Relaxed structures: amorphous C95B5 at 2.987 g/cm³

A learned potential made each cell by melting and quenching, and DFT then relaxed it at 0 K.

A cell of the glass, at a fixed density (B6C95), relaxed in r2SCAN+rVV10:
101
Lattice="8.752 0 0 0 8.752 0 0 0 8.752" pbc="T T T"
C 2.539 0.729 0.217
C 5.519 1.183 0.214
C 6.966 1.163 0.204
C 0.968 2.701 0.176
C 4.112 7.396 0.401
C 2.682 7.927 0.407
C 8.275 3.308 0.511
C 3.348 3.368 0.561
C 8.344 5.851 0.731
C 6.741 6.104 0.798
C 5.952 3.683 0.934
C 7.157 2.492 1.079
C 2.087 2.851 1.248
C 4.523 3.452 1.363
B 7.144 8.657 1.389
C 8.256 4.472 1.506
B 0.518 6.958 1.493
C 5.099 0.788 1.63
C 2.631 1.356 1.629
C 6.319 7.313 1.591
C 4.912 7.914 1.584
C 6.709 4.802 1.726
C 2.057 7.5 1.82
C 8.518 8.263 1.832
C 0.498 0.619 2.306
C 1.741 3.757 2.346
C 3.938 1.428 2.386
C 1.859 0.329 2.532
C 6.367 0.818 2.526
C 7.24 2.081 2.53
C 0.499 4.244 2.568
C 3.117 6.728 2.572
C 4.191 3.004 2.806
C 3.616 5.451 2.812
C 8.555 1.563 2.981
C 6.877 6.83 2.965
C 8.317 7.086 2.962
C 4.154 7.717 2.97
C 2.924 4.138 3.135
C 6.446 5.332 3.145
C 3.829 0.379 3.545
C 4.916 5.512 3.689
C 0.39 6.287 3.743
B 6.734 2.87 3.864
C 0.11 4.757 3.914
C 6.239 0.421 4.02
C 2.386 0.489 4.005
C 5.181 3.107 4.037
C 7.388 4.484 4.116
C 4.897 6.988 4.089
C 6.278 7.604 4.148
C 8.638 1.416 4.511
C 1.486 6.787 4.48
C 4.87 0.702 4.637
C 2.294 1.832 4.745
C 2.392 4.511 4.728
C 4.831 4.416 4.776
C 7.184 1.591 4.874
C 1.013 3.959 4.919
C 1.577 8.234 4.911
C 0.211 0.033 4.992
C 0.978 2.419 5.037
C 4.749 2.072 5.133
C 2.327 5.929 5.078
C 3.373 2.468 5.243
C 4.273 7.302 5.373
C 6.825 7.313 5.446
C 3.489 3.936 5.52
C 7.138 4.281 5.505
C 8.037 7.929 5.678
C 4.384 8.599 5.74
C 5.826 4.61 5.898
C 3.226 6.574 6.065
C 0.741 3.255 6.286
C 6.934 1.707 6.422
B 2.34 7.929 6.433
B 6.546 6.073 6.487
C 5.473 2.223 6.636
B 7.98 3.45 6.591
C 3.368 0.239 6.707
C 8.617 7.217 6.742
C 5.327 3.779 7.042
C 3.833 4.213 7.003
C 8.018 6.067 7.032
C 3.53 5.747 7.36
C 7.61 1.135 7.566
C 0.744 7.945 7.552
C 1.542 3.499 7.664
C 0.287 0.581 7.765
C 3.473 1.084 7.791
C 4.834 1.492 7.86
C 3.018 3.47 7.943
C 1.209 4.938 7.902
C 2.135 5.885 7.917
C 7.688 3.987 8.03
C 8.517 5.26 8.097
C 1.834 7.301 8.124
C 6.134 4.249 8.25
C 5.93 5.808 8.287
C 4.537 6.375 8.331
C 1.128 1.258 8.568

A cell of the glass, at a fixed density (B4C93), relaxed in r2SCAN+rVV10:
97
Lattice="8.6402 0 0 0 8.6402 0 0 0 8.6402" pbc="T T T"
C 4.264 2.229 0.011
C 4.988 4.761 0.216
C 4.39 6.129 0.224
C 7.642 1.082 0.486
C 7.176 3.627 0.651
C 6.758 8.617 0.717
C 2.04 5.804 0.776
C 1.358 2.194 0.939
C 6.129 4.568 0.924
C 1.186 6.91 1.115
C 2.775 0.225 1.159
C 0.206 1.191 1.198
C 8.352 4.105 1.313
C 4.035 2.169 1.429
C 0.951 3.506 1.526
C 1.566 8.202 1.512
C 8.58 6.68 1.559
C 2.644 1.666 1.719
C 4.466 6.791 1.734
C 2.574 5.145 1.944
C 8.033 5.413 1.949
B 3.965 8.232 1.919
C 6.528 5.462 2.044
C 6.713 8.142 2.136
C 0.517 0.269 2.309
C 4.852 2.722 2.426
C 2.014 4.025 2.405
C 5.872 6.867 2.402
C 3.729 5.726 2.514
C 8.121 7.758 2.481
C 4.614 0.48 2.972
C 6.13 2.234 2.979
C 6.127 0.688 3.173
C 2.462 1.72 3.263
C 4.384 4.972 3.401
C 6.989 3.24 3.483
C 2.711 3.256 3.546
C 4.198 3.494 3.514
C 6.645 4.755 3.457
C 8.014 5.418 3.549
C 1.125 0.937 3.577
C 8.209 6.966 3.8
C 3.626 0.901 4.016
C 8.299 3.1 4.014
C 5.786 6.863 4.145
C 0.178 4.384 4.165
C 5.479 5.412 4.238
C 0.925 7.169 4.311
C 1.58 8.358 4.272
C 0.292 1.802 4.555
C 2.934 8.379 4.589
C 6.678 0.373 4.664
B 5.141 2.81 4.658
C 1.34 4.8 4.738
C 7.102 7.501 4.679
C 1.62 6.115 4.853
C 2.488 3.969 4.999
C 4.427 1.468 5.187
C 3.553 7.416 5.288
C 7.858 1.098 5.377
C 5.001 7.462 5.361
C 5.447 0.319 5.62
C 4.893 5.076 5.68
C 1.166 2.076 5.759
C 2.728 6.318 5.778
C 5.601 3.757 5.916
C 3.407 4.963 5.885
C 2.299 2.919 5.977
C 7.738 7.501 6.053
C 8.43 8.599 6.162
C 3.624 2.147 6.379
C 6.888 4.311 6.437
C 5.468 6.314 6.455
B 8.214 2.209 6.583
C 6.83 5.652 6.638
C 8.08 3.687 6.792
C 8.012 6.364 6.816
C 4.857 2.984 6.918
C 0.873 0.162 7.067
C 5.49 0.51 7.175
C 0.867 1.579 7.15
C 0.612 4.411 7.196
C 0.623 5.814 7.169
C 2.011 6.595 7.192
C 1.889 3.641 7.33
C 3.1 4.511 7.473
C 1.906 8.05 7.488
C 3.143 1.626 7.816
C 5.546 1.936 7.771
C 5.039 6.988 7.816
C 4.396 8.321 7.788
C 1.786 2.303 8.078
C 4.281 3.79 8.053
C 3.042 0.158 8.196
C 2.855 5.814 8.239
C 5.885 8.193 8.266
B 6.962 2.302 8.46

A cell of the glass, at a fixed density (B6C95), relaxed in r2SCAN+rVV10:
101
Lattice="8.752 0 0 0 8.752 0 0 0 8.752" pbc="T T T"
C 2.081 1.762 0.04
C 0.738 2.17 0.244
C 0.956 4.918 0.151
C 6.657 8.509 0.288
C 7.165 3.911 0.351
C 3.53 5.69 0.397
C 1.565 7.827 0.388
C 4.82 4.937 0.619
C 0.294 8.223 0.711
C 4.228 1.135 0.821
C 2.288 4.887 0.88
C 8.546 4.351 0.967
C 2.978 1.65 1.101
C 0.339 2.927 1.438
C 3.442 6.66 1.504
C 2.517 7.678 1.453
C 6.373 8.667 1.698
B 6.845 3.378 1.754
C 5.111 0.728 1.853
C 2.494 4.102 1.946
C 8.245 5.518 1.878
C 4.869 4.552 1.999
C 6.941 5.886 2.147
C 0.118 8.689 2.119
C 7.843 2.289 2.216
C 7.565 0.736 2.325
C 2.341 1.806 2.438
C 1.523 3.107 2.377
C 6.236 4.561 2.56
C 3.733 4.102 2.663
C 6.465 7.232 2.723
C 2.332 8.294 2.657
C 1.371 0.648 2.76
C 0.323 6.01 2.929
B 4.017 6.235 2.909
C 4.801 1.193 3.052
C 0.074 7.465 3.27
C 3.526 1.837 3.494
C 8.254 2.675 3.601
C 0.854 3.381 3.65
C 5.291 6.893 3.651
C 7.194 0.516 3.782
C 7.436 7.758 3.802
C 3.8 3.332 3.939
C 2.833 6.221 3.903
C 2.472 7.64 3.925
C 0.272 4.907 3.971
C 5.68 0.797 4.135
C 6.377 4.427 4.096
C 0.88 0.678 4.225
C 8.25 1.374 4.424
C 7.797 3.914 4.366
C 0.998 7.907 4.368
C 5.02 8.167 4.613
C 5.173 3.462 4.729
C 6.155 5.867 4.684
C 3.179 1.173 4.837
C 3.518 8.397 4.909
C 1.4 2.951 4.961
C 2.682 3.724 4.987
B 2.361 5.277 4.983
C 1.743 1.435 5.138
C 7.077 7.103 5.107
C 5.476 1.899 5.221
C 0.857 5.522 5.263
C 0.764 7.111 5.594
C 8.554 3.404 5.663
C 8.024 1.899 5.816
C 5.913 7.844 5.82
C 4.165 1.574 5.854
C 5.517 5.551 5.944
C 4.754 4.307 5.973
C 3.323 4.291 6.137
C 6.56 1.721 6.207
C 8.158 7.176 6.197
C 3.169 7.771 6.191
C 0.147 4.713 6.388
B 1.44 0.786 6.568
C 1.753 7.821 6.582
C 6.471 0.215 6.724
C 5.345 6.767 6.733
C 8.695 1.081 6.902
C 3.951 7.055 7.014
C 2.603 4.986 7.056
C 8.072 5.923 7.112
C 7.9 8.492 7.063
C 3.834 1.413 7.183
C 6.43 2.75 7.238
B 5.654 4.008 7.171
C 1.214 4.734 7.413
B 6.479 5.799 7.427
C 2.46 1.406 7.522
C 3.072 6.2 7.826
C 1.734 7.052 7.908
C 5.827 0.275 8.047
C 0.647 6.017 7.973
C 8.503 1.945 8.11
C 7.376 2.791 8.188
C 4.677 1.007 8.257
C 5.999 4.829 8.582
C 7.927 8.253 8.57

A cell of the glass, at a fixed density (B6C95), relaxed in r2SCAN+rVV10:
101
Lattice="8.752 0 0 0 8.752 0 0 0 8.752" pbc="T T T"
C 8.661 5.095 0.029
C 4.339 5.264 0.039
C 6.487 1.768 0.271
C 4.408 7.886 0.286
C 2.04 6.349 0.442
C 7.208 0.543 0.486
C 2.067 1.247 0.645
C 6.462 6.174 0.551
C 8.693 7.595 0.649
C 2.984 7.556 0.953
C 6.782 3.941 1.1
C 8.233 4.382 1.302
C 7.381 7.115 1.313
C 2.425 3.634 1.351
C 2.191 0.002 1.459
C 1.977 2.283 1.5
C 4.585 4.938 1.507
B 5.182 8.641 1.489
C 6.269 2.636 1.602
C 3.943 3.601 1.689
C 6.048 5.053 1.655
C 6.745 8.448 1.688
C 4.737 2.506 1.865
C 0.833 8.187 1.928
C 1.857 5.953 1.977
C 4.399 1.121 2.303
C 3.102 6.732 2.33
C 0.136 4.126 2.44
C 1.71 4.528 2.439
C 4.297 6.022 2.49
B 7.583 6.289 2.613
C 0.096 0.49 2.732
C 2.925 0.7 2.685
C 2.024 1.899 2.92
C 6.926 2.46 2.869
C 1.131 6.985 2.927
C 7.458 0.108 3.038
C 6.406 5.466 3.155
C 0.656 1.517 3.387
C 7.896 3.445 3.446
C 5.208 6.261 3.468
B 5.222 0.79 3.627
C 8.624 6.525 3.636
C 2.482 7.303 3.639
C 6.709 1.299 3.738
C 2.539 4.207 3.723
C 2.595 2.827 3.916
C 2.986 8.647 3.898
C 7.772 7.744 4.007
C 7.081 4.62 4.31
C 8.637 2.492 4.353
C 4.39 8.542 4.351
C 4.661 7.086 4.63
C 3.12 5.061 4.673
C 3.165 6.532 4.733
C 8.301 5.541 4.839
C 7.476 1.704 5.027
C 2.916 2.159 5.181
C 0.702 3.336 5.247
B 3.347 0.7 5.333
C 7.767 7.863 5.329
C 6.228 3.987 5.515
C 0.588 4.692 5.479
C 6.516 2.656 5.816
C 7.7 0.417 5.974
C 1.623 2.523 6
C 3.595 4.583 6.018
C 7.989 6.579 6.091
C 4.837 7.158 6.164
B 3.063 3.177 6.33
C 3.231 6.923 6.267
C 1.334 5.492 6.407
C 5.105 4.691 6.476
C 6.418 0.453 6.624
C 2.424 8.077 6.75
C 1.082 8.01 6.803
C 5.342 8.43 6.774
C 2.774 5.576 6.856
C 5.521 6.153 6.943
C 0.553 6.644 6.933
C 6.183 1.828 6.969
C 6.976 6.028 6.958
C 0.156 0.4 7.148
C 3.136 0.506 7.118
C 0.977 1.749 7.198
C 4.455 0.261 7.814
C 0.105 2.811 7.831
B 7.303 2.713 7.922
C 2.968 2.855 7.911
C 2.283 1.505 7.952
C 5.089 4.137 7.97
C 5.169 1.655 8.081
C 4.355 2.855 8.111
C 0.734 3.954 8.241
C 7.271 5.349 8.208
C 6.557 4.027 8.361
C 2.87 5.337 8.375
C 5.153 6.511 8.526
C 8.261 0.034 8.553
C 2.216 3.984 8.613
C 0.621 6.457 8.618
